Computed properties of Li3TaSe4 (P-43m)

This crystal was modelled from Li3TaS4 (P-43m; itself a constructed crystal) by replacing S by Se.

The geometry is from HSE06 (VASP, 520 eV cutoff) under symmetry constraints. Single-point runs followed with PBEsol+SOC (GPAW). Values from r2SCAN (VASP) and the machine-learned potential PET-OMat-S follow a separate relaxation.

Computing times, on virtual CPUs of a shared Intel Xeon server
Method | k-points | One run
HSE06 (VASP) | 4×4×4 | not given
r2SCAN (VASP) | 5×5×5 | not given
PBEsol+SOC (GPAW) | 5×5×5 | 82 s on 2 CPUs
rSCAN (GPAW) | 5×5×5 | 60 s on 2 CPUs
rMGGAC (VASP) | 5×5×5 | not given
DD-RSH-CAM (VASP) | 3×3×3 | not given
HSE06+BSE (VASP) | 5×5×5 | not given
PET-OMat-S | n/a | under 1 s on 1 CPU
One run is the wall time to compute the 8-atom cell from scratch, at fixed geometry with those k-points, plus any analysis of its bands, orbitals and charges, which differs between methods. One run of DD-RSH-CAM (VASP) leaves out the run for its permittivity. Semilocal runs correct the energies, forces and stresses of HSE06 (VASP) for a coarse k-mesh, and a single run's time leaves them out. The time of a method with +BSE in its name includes its semilocal bands and screening, but not the run whose gap it borrows.

Cubic, P-43m (No. 215), with a = 6.287 Å
Li 3c (0, 1/2, 1/2)
Se 4e (0.280, 0.280, 0.280)
Ta 1b (1/2, 1/2, 1/2)

At 0 K, PBEsol in the program Quantum ESPRESSO finds no imaginary vibration at the zone centre.

Property | Method and value
Band gap (eV) | HSE06 gives 3.56, r2SCAN gives 2.95, PBEsol+SOC gives 2.58
Formation energy (eV/atom) | HSE06 gives −1.171, r2SCAN gives −1.200, PET-OMat-S gives −1.051
Volume per atom (Å³) | HSE06 gives 31.06, r2SCAN gives 30.59, PET-OMat-S gives 31.35
Bulk modulus (GPa) | PET-OMat-S gives 9
Harmonic-mean hole mass (m_e) | r2SCAN gives 1.63
Shear modulus (GPa) | PET-OMat-S gives 5
Debye temperature from elasticity (K) | PET-OMat-S gives 129
Highest TO phonon at Γ (cm⁻¹) | PET-OMat-S gives 371

In HSE06 the gap is indirect; the valence edge is mainly Se p; the conduction edge is mainly Ta d. The hybrid DD-RSH-CAM in the program VASP disagrees on the band gap, giving 4.78 eV. Excitons were added by the Bethe-Salpeter equation (HSE06+BSE, in VASP), on r2SCAN bands moved rigidly to the gap of HSE06. In tests, such excitons' binding energies lay 10 to 90% above those of published calculations. The ions are held still. In a polar crystal their screening weakens the real binding, at times severalfold if it is well under 1 eV. HSE06's gap is often 1 to 3 eV too narrow in a wide-gap crystal, and about 1 eV in a thin film, which puts the excitons too low by as much, and an index up to 15% too high. In HSE06+BSE, the lowest direct exciton's binding energy is 1.72 eV and the lowest bright exciton's energy is 2.44 eV. The binding energy counts from the smallest direct gap, and that exciton is dark or weak.